Relaxed structures from a DFT study of Ir on Mo's site in free-standing monolayer 2H-MoSe2

They can include metastable forms and reference structures, such as a clean host or a free molecule. Learned potentials proposed many of the starting structures, and made any amorphous part.

A slab (IrMo35Se72, charge -2, net moment 3 μB), relaxed in r2SCAN+rVV10:
108
Lattice="19.822 0 0 -9.911 17.1663 0 0 0 19" pbc="T T F"
Se 8.026 16.075 7.594
Se 3.248 13.312 7.843
Se 6.538 13.291 7.789
Se 4.826 16.153 7.753
Se 6.593 1.904 7.931
Se 9.907 1.903 7.889
Se 13.225 1.9 7.862
Se 16.602 1.915 7.894
Se 1.649 4.765 7.946
Se 4.943 4.752 7.932
Se 8.257 4.761 7.899
Se 11.574 4.764 7.882
Se 14.893 4.773 7.881
Se -1.629 4.85 7.874
Se 0.006 7.645 7.911
Se 3.297 7.624 7.902
Se 6.604 7.619 7.89
Se 9.917 7.626 7.879
Se 13.223 7.63 7.879
Se -3.299 7.652 7.89
Se -4.945 10.497 7.885
Se -1.654 10.495 7.888
Se 1.633 10.48 7.88
Se 4.933 10.467 7.864
Se 8.259 10.488 7.863
Se 11.575 10.495 7.878
Se -0.021 13.341 7.88
Se -6.564 13.354 7.91
Se -3.297 13.353 7.908
Se 9.964 13.372 7.856
Se -4.943 16.213 7.943
Se -1.659 16.208 7.902
Se 1.612 16.198 7.864
Se 3.279 1.887 8.013
Se -8.262 16.205 8.043
Se -0.051 1.857 8.1
Mo 8.197 14.258 9.386
Mo 6.468 17.04 9.383
Mo 11.575 2.849 9.53
Mo 14.874 2.852 9.512
Mo 9.921 5.721 9.539
Mo 13.23 5.721 9.533
Mo -4.956 8.595 9.541
Mo 4.954 8.586 9.544
Mo 8.264 8.586 9.53
Mo 11.569 8.585 9.533
Mo -6.59 11.437 9.548
Mo -0.006 11.444 9.546
Mo 3.286 11.431 9.525
Mo 6.581 11.429 9.507
Mo 9.908 11.45 9.514
Mo 1.633 14.29 9.525
Mo 4.906 14.279 9.464
Mo 3.277 17.135 9.504
Mo -0.001 17.158 9.545
Mo 4.968 2.862 9.608
Mo 8.271 2.857 9.56
Mo -1.661 3.063 9.607
Mo 3.305 5.747 9.583
Mo 6.612 5.724 9.56
Mo -3.292 5.758 9.553
Mo -0.002 5.769 9.591
Mo -1.652 8.606 9.556
Mo 1.655 8.602 9.558
Mo -3.296 11.441 9.554
Mo -8.198 14.249 9.593
Mo -4.919 14.295 9.589
Mo -1.642 14.298 9.559
Mo -3.275 17.156 9.585
Mo 1.644 2.94 9.664
Mo -6.528 17.101 9.669
Ir 0.572 0.265 9.859
Se 8.429 16.328 10.823
Se 16.543 1.804 11.105
Se 6.597 13.378 11.119
Se 9.847 13.388 11.144
Se 6.639 1.908 11.238
Se 9.937 1.903 11.2
Se 13.24 1.882 11.168
Se 14.877 4.744 11.183
Se 4.969 4.789 11.235
Se 8.278 4.774 11.205
Se 11.581 4.759 11.185
Se 6.619 7.645 11.198
Se 9.917 7.635 11.187
Se 13.215 7.626 11.191
Se -3.316 7.659 11.207
Se 0.002 7.681 11.227
Se 3.314 7.663 11.222
Se -4.951 10.483 11.207
Se -1.648 10.5 11.215
Se 1.652 10.507 11.206
Se 4.952 10.503 11.187
Se 8.251 10.507 11.17
Se 11.547 10.498 11.184
Se -6.562 13.298 11.242
Se -3.271 13.33 11.228
Se 0.011 13.345 11.206
Se 3.299 13.342 11.167
Se -1.615 16.201 11.224
Se 1.657 16.197 11.186
Se 4.942 16.163 11.154
Se 3.333 1.917 11.282
Se -1.673 4.892 11.294
Se 1.666 4.854 11.277
Se -4.858 16.178 11.284
Se -0.032 2.084 11.354
Se -8.078 16.075 11.406

A slab (IrMo35Se72, charge -2, net moment 5 μB), relaxed in r2SCAN+rVV10:
108
Lattice="19.822 0 0 -9.911 17.1663 0 0 0 19" pbc="T T F"
Se 13.224 1.902 7.843
Se 14.879 4.771 7.85
Se -1.647 4.865 7.807
Se 13.22 7.631 7.848
Se -1.646 10.492 7.847
Se 1.642 10.487 7.843
Se 4.939 10.472 7.841
Se 8.261 10.499 7.844
Se -6.521 13.305 7.807
Se -0.007 13.343 7.843
Se 3.268 13.329 7.834
Se 6.53 13.304 7.767
Se 1.629 16.205 7.841
Se 4.877 16.167 7.767
Se 8.219 16.188 7.822
Se 3.288 1.897 7.892
Se 6.599 1.902 7.867
Se 9.909 1.906 7.85
Se 16.57 1.9 7.878
Se -0.045 1.957 7.909
Se 1.648 4.786 7.868
Se 4.948 4.762 7.867
Se 8.258 4.766 7.855
Se 11.569 4.767 7.852
Se -3.301 7.648 7.851
Se 3.3 7.629 7.852
Se 6.607 7.626 7.85
Se 9.914 7.633 7.851
Se 0.006 7.653 7.856
Se -4.936 10.481 7.851
Se 11.573 10.498 7.85
Se -3.279 13.343 7.857
Se 9.931 13.398 7.878
Se -8.237 16.147 7.91
Se -4.941 16.198 7.868
Se -1.653 16.207 7.852
Mo 1.642 2.914 9.543
Mo 4.955 2.86 9.527
Mo 8.262 2.859 9.512
Mo 11.568 2.853 9.501
Mo 14.869 2.862 9.495
Mo -1.658 3.065 9.526
Mo 3.301 5.739 9.519
Mo 6.609 5.723 9.512
Mo 9.914 5.723 9.505
Mo 13.224 5.725 9.504
Mo -3.293 5.752 9.51
Mo -0.01 5.765 9.522
Mo -4.95 8.585 9.508
Mo -1.648 8.601 9.512
Mo 1.656 8.597 9.511
Mo 4.951 8.578 9.506
Mo 8.257 8.589 9.501
Mo 11.571 8.587 9.504
Mo -6.574 11.436 9.51
Mo -3.285 11.436 9.512
Mo 0 11.443 9.507
Mo 3.287 11.431 9.498
Mo 6.58 11.442 9.49
Mo 9.914 11.443 9.495
Mo -8.085 14.195 9.526
Mo 8.108 14.228 9.453
Mo -4.923 14.273 9.522
Mo -1.636 14.299 9.511
Mo 1.634 14.295 9.498
Mo 4.92 14.283 9.476
Mo -6.562 17.128 9.543
Mo 3.289 17.141 9.49
Mo 6.467 17.072 9.453
Mo -3.289 17.153 9.519
Mo -0.005 17.163 9.506
Ir 0.404 0.232 9.596
Se 8.368 16.273 10.93
Se 13.23 1.893 11.147
Se 16.552 1.86 11.104
Se 8.256 10.508 11.147
Se 3.286 13.34 11.147
Se 9.888 13.402 11.104
Se 3.304 1.906 11.184
Se 6.613 1.903 11.171
Se 9.919 1.905 11.162
Se -0.04 2.021 11.207
Se 1.653 4.811 11.187
Se 4.956 4.773 11.172
Se 8.265 4.77 11.164
Se 11.571 4.764 11.155
Se 14.875 4.76 11.156
Se -1.661 4.876 11.233
Se -3.306 7.65 11.168
Se 3.306 7.642 11.172
Se 6.611 7.635 11.162
Se 9.913 7.637 11.156
Se 13.216 7.629 11.162
Se 0.006 7.664 11.174
Se -4.938 10.476 11.169
Se -1.642 10.495 11.174
Se 1.651 10.496 11.168
Se 4.947 10.487 11.155
Se 11.561 10.5 11.156
Se -6.518 13.288 11.233
Se -3.27 13.337 11.174
Se 0.006 13.345 11.168
Se 6.551 13.337 11.179
Se -8.179 16.119 11.206
Se -4.915 16.19 11.188
Se -1.638 16.206 11.172
Se 1.646 16.205 11.155
Se 4.917 16.169 11.179

A slab (IrMo35Se72, charge -2, net moment 1 μB), relaxed in HSE06:
108
Lattice="19.6876 0 0 -9.8438 17.05 0 0 0 19" pbc="T T F"
Se 7.992 16.011 7.601
Se 13.103 1.896 7.845
Se 16.406 1.948 7.837
Se 4.903 10.399 7.85
Se 8.203 10.426 7.848
Se 3.243 13.237 7.831
Se 6.506 13.22 7.776
Se 1.61 16.091 7.848
Se 4.834 16.079 7.77
Se 6.544 1.888 7.921
Se 9.826 1.893 7.876
Se 1.629 4.71 7.922
Se 4.905 4.712 7.919
Se 8.19 4.732 7.886
Se 11.477 4.744 7.864
Se -1.633 4.785 7.867
Se 14.766 4.76 7.865
Se -3.279 7.596 7.869
Se 0.003 7.573 7.894
Se 3.272 7.562 7.886
Se 6.555 7.569 7.874
Se 9.842 7.583 7.864
Se 13.124 7.59 7.863
Se -4.907 10.424 7.873
Se -1.636 10.416 7.873
Se 1.629 10.405 7.865
Se 11.495 10.434 7.865
Se -0.01 13.249 7.867
Se -6.506 13.26 7.906
Se -3.261 13.255 7.894
Se 9.91 13.3 7.855
Se -4.882 16.092 7.932
Se -1.636 16.096 7.891
Se 3.255 1.86 8.007
Se -8.146 16.083 8.025
Se -0.072 1.794 8.095
Mo 4.892 14.195 9.446
Mo 8.142 14.186 9.372
Mo 6.463 17.038 9.373
Mo 8.204 2.841 9.542
Mo 11.475 2.844 9.508
Mo 14.738 2.847 9.49
Mo -3.279 5.72 9.524
Mo 6.559 5.688 9.539
Mo 9.841 5.691 9.518
Mo 13.119 5.697 9.51
Mo -4.922 8.533 9.518
Mo -1.643 8.535 9.529
Mo 1.641 8.532 9.532
Mo 4.916 8.526 9.52
Mo 8.201 8.535 9.508
Mo 11.483 8.536 9.511
Mo -6.539 11.356 9.53
Mo -3.264 11.357 9.533
Mo 0.003 11.36 9.522
Mo 3.27 11.358 9.501
Mo 6.54 11.361 9.484
Mo 9.84 11.382 9.495
Mo -1.619 14.196 9.539
Mo 1.631 14.199 9.503
Mo 0.007 17.043 9.524
Mo 3.249 17.03 9.484
Mo 4.93 2.84 9.591
Mo 1.61 2.904 9.636
Mo 17.955 2.972 9.565
Mo -0.003 5.7 9.56
Mo 3.273 5.694 9.559
Mo -8.122 14.16 9.583
Mo -4.865 14.19 9.574
Mo -3.238 17.037 9.57
Mo -6.449 16.968 9.657
Ir 0.614 0.229 9.838
Se 8.385 16.241 10.81
Se 16.359 1.838 11.116
Se 13.118 1.88 11.14
Se 14.756 4.733 11.15
Se 8.193 10.444 11.141
Se 3.29 13.262 11.135
Se 6.56 13.296 11.096
Se 9.788 13.307 11.119
Se 4.93 16.088 11.102
Se 6.591 1.895 11.215
Se 9.86 1.893 11.173
Se 8.212 4.747 11.179
Se 11.486 4.739 11.158
Se -1.676 4.813 11.235
Se 1.641 4.799 11.245
Se 4.927 4.756 11.207
Se -3.293 7.598 11.176
Se -0.002 7.603 11.188
Se 3.286 7.601 11.187
Se 6.567 7.597 11.169
Se 9.841 7.592 11.159
Se 13.117 7.584 11.161
Se -4.91 10.405 11.179
Se -1.627 10.417 11.182
Se 1.649 10.428 11.172
Se 4.921 10.435 11.154
Se 11.466 10.433 11.157
Se -6.5 13.199 11.217
Se -3.231 13.229 11.204
Se 0.025 13.25 11.175
Se -1.588 16.087 11.198
Se 1.655 16.089 11.16
Se 3.3 1.9 11.251
Se -0.065 2.038 11.301
Se -4.793 16.056 11.268
Se -7.972 15.949 11.399

A slab (IrMo35Se72, charge -2, net moment 3 μB), relaxed in HSE06:
108
Lattice="19.6876 0 0 -9.8438 17.05 0 0 0 19" pbc="T T F"
Se 7.964 15.967 7.592
Se 4.786 16.041 7.748
Se 3.222 13.221 7.843
Se 6.488 13.199 7.785
Se 6.548 1.893 7.941
Se 9.835 1.893 7.894
Se 13.128 1.891 7.862
Se 16.484 1.911 7.895
Se 4.908 4.718 7.942
Se 8.197 4.731 7.906
Se 11.49 4.736 7.885
Se 14.786 4.746 7.882
Se -1.62 4.82 7.875
Se -3.281 7.601 7.895
Se 0.003 7.59 7.916
Se 3.272 7.567 7.908
Se 6.557 7.566 7.895
Se 9.846 7.577 7.883
Se 13.129 7.583 7.882
Se -4.915 10.428 7.891
Se -1.646 10.422 7.893
Se 1.618 10.406 7.883
Se 4.895 10.391 7.866
Se 8.201 10.418 7.865
Se 11.494 10.428 7.882
Se -6.52 13.268 7.923
Se -3.275 13.262 7.913
Se -0.024 13.25 7.883
Se 9.905 13.292 7.866
Se -1.647 16.1 7.909
Se 1.598 16.09 7.866
Se 3.26 1.874 8.024
Se 1.635 4.729 7.954
Se -8.175 16.097 8.043
Se -4.899 16.104 7.952
Se -0.051 1.832 8.114
Mo 8.124 14.157 9.383
Mo 6.409 16.926 9.373
Mo 11.492 2.834 9.525
Mo 14.764 2.838 9.505
Mo -3.275 5.72 9.549
Mo 9.85 5.686 9.537
Mo 13.135 5.688 9.529
Mo -4.927 8.538 9.538
Mo 4.916 8.526 9.541
Mo 8.204 8.529 9.526
Mo 11.486 8.53 9.529
Mo 6.531 11.349 9.5
Mo -6.548 11.361 9.547
Mo -0.007 11.366 9.542
Mo 3.26 11.352 9.518
Mo 9.838 11.376 9.511
Mo 1.62 14.193 9.518
Mo 4.867 14.179 9.455
Mo 0 17.044 9.542
Mo 3.251 17.021 9.496
Mo 4.936 2.844 9.613
Mo 8.214 2.842 9.561
Mo -1.656 3.049 9.602
Mo -0.004 5.728 9.589
Mo 3.28 5.706 9.584
Mo 6.566 5.687 9.56
Mo -1.644 8.546 9.553
Mo 1.64 8.541 9.555
Mo -3.274 11.363 9.552
Mo -8.138 14.171 9.596
Mo -4.88 14.198 9.59
Mo -1.631 14.201 9.557
Mo -3.247 17.042 9.588
Mo 1.633 2.917 9.665
Mo -6.469 16.986 9.674
Ir 0.572 0.238 9.858
Se 8.364 16.216 10.81
Se 16.42 1.791 11.088
Se 6.542 13.283 11.11
Se 9.778 13.302 11.132
Se 4.903 16.052 11.141
Se 6.598 1.897 11.234
Se 9.871 1.892 11.191
Se 13.146 1.871 11.153
Se 8.221 4.745 11.199
Se 11.499 4.73 11.174
Se 14.77 4.714 11.17
Se 4.934 4.76 11.23
Se -3.298 7.607 11.196
Se -0.001 7.627 11.216
Se 3.288 7.61 11.212
Se 6.571 7.596 11.189
Se 9.846 7.587 11.177
Se 13.121 7.577 11.18
Se -4.92 10.412 11.198
Se -1.637 10.427 11.204
Se 1.64 10.435 11.193
Se 4.915 10.431 11.173
Se 8.191 10.439 11.157
Se 11.464 10.43 11.174
Se -6.516 13.208 11.231
Se -3.246 13.238 11.221
Se 0.013 13.254 11.194
Se 3.274 13.252 11.152
Se -1.598 16.091 11.216
Se 1.648 16.088 11.172
Se 3.31 1.906 11.278
Se -0.038 2.061 11.334
Se 1.649 4.819 11.269
Se -1.667 4.861 11.287
Se -4.812 16.066 11.282
Se -8 15.962 11.408

A slab (IrMo35Se72, charge -2, net moment 1 μB), relaxed in HSE06:
108
Lattice="19.6876 0 0 -9.8438 17.05 0 0 0 19" pbc="T T F"
Se 7.979 15.962 7.607
Se 6.499 13.197 7.803
Se 9.904 13.261 7.85
Se 4.795 16.045 7.759
Se 6.542 1.891 7.949
Se 9.833 1.891 7.9
Se 13.13 1.892 7.868
Se 16.489 1.914 7.907
Se 8.194 4.726 7.914
Se 11.49 4.733 7.892
Se 14.788 4.745 7.892
Se -1.619 4.829 7.889
Se -3.278 7.603 7.903
Se 0.006 7.596 7.927
Se 3.274 7.571 7.92
Se 6.554 7.561 7.905
Se 9.846 7.569 7.889
Se 13.131 7.577 7.888
Se -4.911 10.424 7.894
Se -1.642 10.424 7.9
Se 1.623 10.409 7.893
Se 4.899 10.392 7.875
Se 8.198 10.405 7.87
Se 11.499 10.415 7.885
Se 3.228 13.222 7.85
Se -6.518 13.259 7.917
Se -3.275 13.262 7.918
Se -0.021 13.252 7.89
Se -1.65 16.1 7.914
Se 1.6 16.09 7.872
Se 3.249 1.873 8.038
Se 1.635 4.741 7.966
Se 4.905 4.716 7.952
Se -4.908 16.102 7.954
Se -0.049 1.869 8.119
Se -8.202 16.093 8.065
Mo 8.167 14.161 9.375
Mo 6.43 16.925 9.383
Mo 11.492 2.831 9.532
Mo 14.765 2.835 9.514
Mo 9.849 5.68 9.544
Mo 13.135 5.684 9.536
Mo -4.925 8.537 9.544
Mo 8.205 8.521 9.534
Mo 11.487 8.52 9.535
Mo 6.537 11.346 9.507
Mo -6.544 11.355 9.548
Mo -0.005 11.369 9.55
Mo 3.266 11.355 9.528
Mo 9.839 11.363 9.511
Mo 1.624 14.194 9.525
Mo 4.873 14.183 9.462
Mo -0.001 17.043 9.547
Mo 3.255 17.024 9.501
Mo 4.931 2.842 9.622
Mo 8.211 2.837 9.568
Mo -1.66 3.059 9.618
Mo -3.276 5.726 9.559
Mo -0.003 5.738 9.603
Mo 3.282 5.71 9.597
Mo 6.564 5.683 9.57
Mo 1.643 8.546 9.567
Mo 4.919 8.528 9.552
Mo -1.643 8.551 9.562
Mo -3.274 11.363 9.557
Mo -8.151 14.132 9.591
Mo -4.886 14.196 9.591
Mo -1.631 14.202 9.562
Mo -3.254 17.038 9.593
Mo 1.624 2.933 9.679
Mo -6.479 16.975 9.677
Ir 0.579 0.284 9.865
Se 8.368 16.22 10.819
Se 16.422 1.791 11.1
Se 6.565 13.292 11.1
Se 9.779 13.283 11.137
Se 4.907 16.056 11.143
Se 6.592 1.892 11.241
Se 9.869 1.889 11.197
Se 13.145 1.87 11.161
Se 8.22 4.74 11.207
Se 11.499 4.726 11.182
Se 14.77 4.713 11.179
Se 4.933 4.756 11.242
Se -3.298 7.612 11.205
Se 0 7.636 11.229
Se 3.291 7.616 11.224
Se 6.572 7.592 11.199
Se 9.848 7.58 11.185
Se 13.122 7.574 11.187
Se -4.919 10.411 11.203
Se -1.637 10.433 11.212
Se 1.643 10.442 11.203
Se 4.92 10.436 11.184
Se 8.194 10.431 11.164
Se 11.468 10.422 11.175
Se -6.52 13.202 11.235
Se -3.25 13.239 11.223
Se 0.014 13.258 11.2
Se 3.282 13.256 11.16
Se -1.602 16.091 11.221
Se 1.65 16.089 11.177
Se 3.303 1.899 11.284
Se 1.65 4.831 11.285
Se -1.669 4.873 11.3
Se -4.822 16.061 11.286
Se -0.042 2.09 11.36
Se -8.023 15.951 11.393

A slab (IrMo35Se72, charge +2, net moment 1 μB), relaxed in HSE06:
108
Lattice="19.6876 0 0 -9.8438 17.05 0 0 0 19" pbc="T T F"
Se 3.33 1.923 7.839
Se 6.588 1.903 7.846
Se 9.852 1.898 7.845
Se 13.12 1.894 7.843
Se 16.402 1.886 7.847
Se -1.631 4.718 7.842
Se 8.216 4.743 7.846
Se 11.489 4.739 7.846
Se 14.766 4.729 7.849
Se 1.65 4.752 7.824
Se 4.942 4.755 7.846
Se 3.284 7.577 7.847
Se 6.57 7.583 7.845
Se 9.848 7.58 7.847
Se 13.123 7.577 7.845
Se -1.651 10.413 7.848
Se 1.63 10.411 7.848
Se 4.913 10.409 7.848
Se 8.201 10.415 7.844
Se 11.479 10.422 7.849
Se 3.259 13.248 7.845
Se 6.529 13.234 7.845
Se -6.573 13.278 7.842
Se -0.013 13.256 7.848
Se 9.834 13.261 7.847
Se 8.111 16.05 7.823
Se -4.903 16.102 7.824
Se -1.64 16.105 7.847
Se 1.627 16.099 7.847
Se 4.882 16.087 7.844
Se 0.039 1.834 7.917
Se -3.286 7.567 7.85
Se -0.004 7.568 7.853
Se -4.934 10.421 7.85
Se -3.292 13.262 7.853
Se -8.236 16.167 7.917
Mo 3.366 0.041 9.5
Mo 6.565 0.004 9.499
Mo 9.841 0.004 9.499
Mo 13.111 0.001 9.499
Mo 8.22 2.848 9.499
Mo 11.49 2.843 9.499
Mo 14.763 2.83 9.499
Mo 18.046 2.833 9.5
Mo 1.718 2.894 9.5
Mo 4.956 2.861 9.499
Mo 0.006 5.66 9.5
Mo 3.286 5.683 9.5
Mo 6.577 5.694 9.5
Mo 9.852 5.688 9.5
Mo 13.128 5.683 9.499
Mo 16.415 5.663 9.5
Mo -1.648 8.517 9.5
Mo 1.64 8.517 9.5
Mo 4.925 8.52 9.5
Mo 8.207 8.529 9.5
Mo 11.486 8.527 9.5
Mo 14.758 8.52 9.5
Mo -3.292 11.364 9.5
Mo -0.011 11.36 9.5
Mo 3.271 11.358 9.5
Mo 6.557 11.354 9.5
Mo 9.832 11.37 9.5
Mo 13.112 11.383 9.5
Mo -4.938 14.225 9.5
Mo -1.648 14.212 9.5
Mo 1.628 14.203 9.5
Mo 4.896 14.194 9.5
Mo 8.161 14.198 9.5
Mo 11.476 14.211 9.5
Ir 9.656 16.942 9.5
Mo 6.533 17.019 9.5
Se 0.039 1.834 11.083
Se -3.286 7.567 11.149
Se -0.004 7.568 11.147
Se -4.934 10.421 11.149
Se -3.292 13.262 11.147
Se -8.236 16.167 11.083
Se 3.331 1.923 11.16
Se 6.589 1.903 11.153
Se 9.852 1.898 11.154
Se 13.12 1.894 11.155
Se 16.402 1.886 11.152
Se -1.631 4.718 11.157
Se 8.216 4.743 11.153
Se 11.489 4.738 11.152
Se 14.766 4.729 11.15
Se 1.65 4.752 11.175
Se 4.942 4.754 11.153
Se 3.284 7.577 11.153
Se 6.57 7.583 11.155
Se 9.848 7.58 11.153
Se 13.124 7.576 11.154
Se -1.651 10.413 11.152
Se 1.63 10.411 11.152
Se 4.913 10.409 11.153
Se 8.201 10.415 11.156
Se 11.479 10.422 11.151
Se 3.259 13.248 11.155
Se 6.529 13.234 11.156
Se -6.573 13.278 11.158
Se -0.013 13.256 11.152
Se 9.834 13.261 11.153
Se 8.111 16.05 11.177
Se -4.903 16.102 11.175
Se -1.64 16.105 11.152
Se 1.627 16.1 11.152
Se 4.882 16.087 11.155

A slab (IrMo35Se72, charge +1), relaxed in HSE06:
108
Lattice="19.6876 0 0 -9.8438 17.05 0 0 0 19" pbc="T T F"
Se 3.377 1.947 7.826
Se 6.609 1.902 7.849
Se 9.862 1.895 7.847
Se 13.127 1.888 7.845
Se -1.617 4.696 7.843
Se 1.663 4.734 7.826
Se 8.227 4.746 7.847
Se 11.499 4.737 7.849
Se 4.955 4.767 7.849
Se 3.285 7.575 7.845
Se 6.576 7.588 7.846
Se 9.856 7.584 7.848
Se 13.13 7.577 7.846
Se -1.654 10.408 7.848
Se 1.625 10.404 7.848
Se 4.907 10.403 7.847
Se 8.202 10.42 7.844
Se 3.248 13.239 7.844
Se 6.513 13.22 7.846
Se -6.583 13.296 7.843
Se -0.019 13.25 7.849
Se 8.059 16.018 7.798
Se -4.911 16.118 7.826
Se -1.639 16.102 7.845
Se 1.621 16.092 7.847
Se 4.863 16.076 7.846
Se 0.074 1.781 7.947
Se 16.413 1.873 7.852
Se 14.776 4.721 7.852
Se -3.28 7.558 7.853
Se -0.001 7.554 7.856
Se -4.935 10.426 7.853
Se 11.48 10.431 7.852
Se -3.299 13.268 7.856
Se 9.831 13.274 7.851
Se -8.263 16.22 7.946
Mo 3.383 0.105 9.499
Mo -1.624 2.814 9.5
Mo 11.501 2.84 9.5
Mo 14.77 2.82 9.5
Mo 1.785 2.873 9.499
Mo 4.982 2.873 9.499
Mo 8.237 2.852 9.499
Mo 0.013 5.644 9.499
Mo -3.261 5.651 9.5
Mo 3.289 5.691 9.499
Mo 6.592 5.702 9.499
Mo 9.862 5.69 9.499
Mo 13.138 5.682 9.5
Mo -1.645 8.511 9.499
Mo 1.642 8.511 9.499
Mo 4.923 8.519 9.499
Mo 8.213 8.535 9.499
Mo 11.493 8.532 9.499
Mo 14.763 8.52 9.499
Mo 6.55 11.344 9.5
Mo -6.577 11.395 9.499
Mo -3.292 11.365 9.499
Mo -0.015 11.354 9.5
Mo 3.264 11.352 9.5
Mo 9.83 11.377 9.5
Mo -8.216 14.232 9.499
Mo -4.947 14.234 9.499
Mo -1.649 14.211 9.5
Mo 1.622 14.195 9.5
Mo 4.88 14.181 9.5
Mo 8.138 14.192 9.5
Ir 9.556 16.883 9.5
Mo -3.268 17.047 9.499
Mo -0.002 17.048 9.5
Mo 3.257 17.045 9.5
Mo 6.517 16.998 9.5
Se 0.075 1.781 11.052
Se 6.609 1.902 11.149
Se 16.414 1.873 11.149
Se 14.776 4.721 11.148
Se 4.955 4.767 11.149
Se -3.28 7.558 11.146
Se 0 7.554 11.142
Se -4.935 10.426 11.146
Se 11.48 10.431 11.147
Se -3.3 13.268 11.143
Se 9.831 13.274 11.148
Se -8.262 16.22 11.052
Se 3.377 1.947 11.172
Se 9.862 1.895 11.153
Se 13.127 1.888 11.156
Se -1.617 4.696 11.156
Se 1.663 4.734 11.172
Se 8.227 4.746 11.152
Se 11.499 4.738 11.151
Se 3.285 7.575 11.153
Se 6.576 7.588 11.152
Se 9.856 7.584 11.15
Se 13.13 7.577 11.152
Se -1.654 10.408 11.151
Se 1.625 10.403 11.151
Se 4.907 10.403 11.152
Se 8.202 10.419 11.155
Se -0.019 13.25 11.151
Se 3.248 13.238 11.156
Se 6.513 13.219 11.154
Se -6.583 13.296 11.156
Se 8.059 16.018 11.202
Se -4.911 16.118 11.172
Se -1.639 16.102 11.154
Se 1.621 16.092 11.153
Se 4.863 16.076 11.155

A slab (IrMo35Se72, charge +1), relaxed in HSE06:
108
Lattice="19.6876 0 0 -9.8438 17.05 0 0 0 19" pbc="T T F"
Se 3.274 1.875 7.847
Se 6.561 1.891 7.839
Se 9.826 1.898 7.84
Se 13.08 1.904 7.844
Se 16.311 1.947 7.823
Se -1.662 4.736 7.819
Se 1.619 4.698 7.839
Se 4.913 4.724 7.848
Se 8.189 4.742 7.844
Se 11.461 4.75 7.841
Se 14.733 4.77 7.842
Se -3.284 7.579 7.838
Se 6.559 7.582 7.847
Se 9.832 7.589 7.847
Se 13.111 7.592 7.841
Se -4.907 10.408 7.842
Se -1.624 10.407 7.843
Se 1.657 10.412 7.846
Se 11.484 10.424 7.844
Se -6.515 13.223 7.844
Se -3.249 13.242 7.839
Se 0.02 13.253 7.844
Se 6.585 13.298 7.848
Se -8.063 16.02 7.798
Se -4.865 16.079 7.841
Se -1.621 16.095 7.841
Se 1.64 16.103 7.841
Se 4.912 16.119 7.826
Se -0.074 1.782 7.944
Se 0.003 7.557 7.85
Se 3.282 7.562 7.851
Se 4.937 10.429 7.855
Se 8.208 10.435 7.855
Se 3.302 13.269 7.856
Se 9.855 13.277 7.856
Se 8.263 16.221 7.949
Mo 9.846 0.001 9.494
Mo 13.113 0 9.496
Mo 16.304 0.108 9.499
Mo 1.624 2.816 9.496
Mo 4.918 2.822 9.495
Mo 8.188 2.843 9.494
Mo 11.451 2.854 9.493
Mo 14.706 2.876 9.493
Mo 17.902 2.877 9.494
Mo -0.012 5.647 9.493
Mo -3.288 5.695 9.492
Mo 3.262 5.654 9.496
Mo 6.551 5.684 9.497
Mo 9.826 5.693 9.495
Mo 13.097 5.706 9.493
Mo -4.922 8.523 9.493
Mo -1.641 8.514 9.493
Mo 1.645 8.514 9.496
Mo 4.925 8.522 9.5
Mo 8.196 8.535 9.501
Mo 11.475 8.538 9.497
Mo -6.549 11.348 9.498
Mo -3.264 11.355 9.494
Mo 0.016 11.357 9.495
Mo 3.293 11.368 9.5
Mo 6.578 11.397 9.504
Mo 9.857 11.38 9.503
Mo -8.138 14.195 9.501
Mo -4.881 14.184 9.496
Mo -1.622 14.199 9.494
Mo 1.65 14.213 9.497
Mo 4.947 14.236 9.502
Mo 8.216 14.235 9.505
Ir -9.557 16.886 9.501
Mo -6.517 17.001 9.497
Mo -3.258 17.047 9.494
Se -0.075 1.788 11.051
Se 3.275 1.876 11.144
Se 6.562 1.891 11.149
Se 9.827 1.898 11.146
Se 13.079 1.906 11.144
Se 4.912 4.723 11.144
Se 8.19 4.739 11.146
Se 11.463 4.749 11.146
Se 14.734 4.771 11.142
Se -3.284 7.578 11.146
Se 0 7.556 11.137
Se 3.279 7.559 11.144
Se 9.834 7.585 11.149
Se 13.115 7.59 11.147
Se -4.904 10.405 11.148
Se -1.625 10.406 11.145
Se 1.652 10.41 11.148
Se 4.934 10.427 11.149
Se 0.018 13.253 11.147
Se 3.298 13.27 11.143
Se -4.862 16.079 11.15
Se -1.621 16.095 11.147
Se 1.638 16.105 11.149
Se 8.261 16.226 11.055
Se 16.31 1.953 11.168
Se -1.663 4.738 11.166
Se 1.617 4.699 11.151
Se 6.558 7.578 11.152
Se 8.209 10.432 11.151
Se 11.489 10.421 11.155
Se -6.511 13.222 11.153
Se -3.247 13.241 11.151
Se 6.582 13.299 11.161
Se 9.858 13.276 11.151
Se -8.058 16.022 11.202
Se 4.909 16.123 11.172
